Relaxed structures: R-3m Ge4As2Te7(0001) on R-3 SbI3(0001)

3 cells of Ge4As2Te7(0001) on 1 of SbI3(0001), with [1-100] along [1-210]; the film is strained by +3.6% and +3.6% in the plane and −3.0% along its normal. The learned potential PET-MAD placed the film on the substrate, for up to three pairs of terminations. DFT then relaxed up to 6 Å on each side of the interface, with the rest of the substrate held and the rest of the film rigid, and the same atoms of each slab alone.

The interface (6 As, 12 Ge, 18 I, 6 Sb and 21 Te atoms), relaxed in r2SCAN+rVV10:
63
Lattice="7.4315 0 0 -3.7157 6.4359 0 0 0 53.76" pbc="T T F"
I 1.218 2.159 6.556
I -2.451 4.308 6.555
I 1.245 6.409 6.556
Sb 0.005 0.001 8.336
Sb 0.004 4.295 8.297
I -1.205 2.13 10.082
I 2.479 4.321 10.079
I -1.262 6.42 10.085
I 4.919 0.023 13.421
I 1.276 2.164 13.421
I 4.952 4.249 13.421
Sb 3.716 2.145 15.164
Sb 0 4.291 15.224
I -1.237 2.187 16.967
I 2.44 4.271 16.967
I -1.203 6.413 16.967
I 1.216 2.091 20.28
I 4.896 4.285 20.284
I 1.238 6.433 20.28
Sb 3.684 6.413 22.04
Sb 3.685 2.12 22.071
I 2.446 0.001 23.821
I 6.137 2.105 23.824
I 2.468 4.256 23.82
Te 3.487 2.008 27.079
Te -0.222 4.163 27.064
Te 3.488 6.297 27.082
As 0.822 6.133 28.535
As 0.824 1.826 28.557
As 4.528 3.977 28.557
Te 5.991 2.032 30.372
Te 2.279 4.175 30.369
Te -1.446 6.328 30.366
Ge 3.362 1.836 32.023
Ge -0.354 3.982 32.023
Ge 3.362 6.127 32.023
Te 1.047 2.044 33.758
Te 4.763 4.189 33.758
Te 1.047 6.334 33.758
Ge 5.85 1.842 35.443
Ge 2.135 3.988 35.443
Ge -1.581 6.133 35.443
Te 3.527 2.052 37.132
Te -0.188 4.197 37.132
Te 3.527 6.342 37.132
Ge 0.899 1.835 38.882
Ge 4.615 3.98 38.882
Ge 0.899 6.125 38.882
Te 5.997 2.041 40.522
Te 2.281 4.186 40.522
Te -1.435 6.331 40.522
Ge 3.368 1.811 42.311
Ge -0.348 3.956 42.311
Ge 3.368 6.101 42.311
Te 1.014 1.993 43.907
Te 4.73 4.138 43.907
Te 1.014 6.283 43.907
As 5.789 1.696 45.761
As 2.073 3.841 45.761
As -1.642 5.986 45.761
Te 3.47 1.968 47.228
Te -0.246 4.114 47.228
Te 3.47 6.259 47.228

The strained slab of R-3m Ge4As2Te7(0001) alone (6 As, 12 Ge and 21 Te atoms), relaxed in r2SCAN+rVV10:
39
Lattice="7.4315 0 0 -3.7157 6.4359 0 0 0 33.6" pbc="T T F"
Te 3.485 2.005 6.719
Te -0.23 4.15 6.719
Te 3.486 6.296 6.717
As 0.829 1.816 8.189
As 4.545 3.963 8.189
As 0.83 6.108 8.189
Te 5.983 2.024 10.008
Te 2.267 4.169 10.008
Te -1.448 6.314 10.008
Ge 3.357 1.825 11.66
Ge -0.359 3.97 11.66
Ge 3.357 6.115 11.66
Te 1.042 2.033 13.394
Te 4.758 4.178 13.394
Te 1.042 6.323 13.394
Ge 5.845 1.831 15.079
Ge 2.13 3.976 15.079
Ge -1.586 6.122 15.079
Te 3.522 2.041 16.768
Te -0.193 4.186 16.768
Te 3.522 6.331 16.768
Ge 0.894 1.823 18.518
Ge 4.61 3.969 18.518
Ge 0.894 6.114 18.518
Te 5.992 2.029 20.158
Te 2.276 4.175 20.158
Te -1.44 6.32 20.158
Ge 3.363 1.8 21.948
Ge -0.353 3.945 21.948
Ge 3.363 6.09 21.948
Te 1.009 1.982 23.544
Te 4.725 4.127 23.544
Te 1.009 6.272 23.544
As 5.784 1.685 25.397
As 2.068 3.83 25.397
As -1.647 5.975 25.397
Te 3.465 1.957 26.865
Te -0.251 4.103 26.865
Te 3.465 6.248 26.865
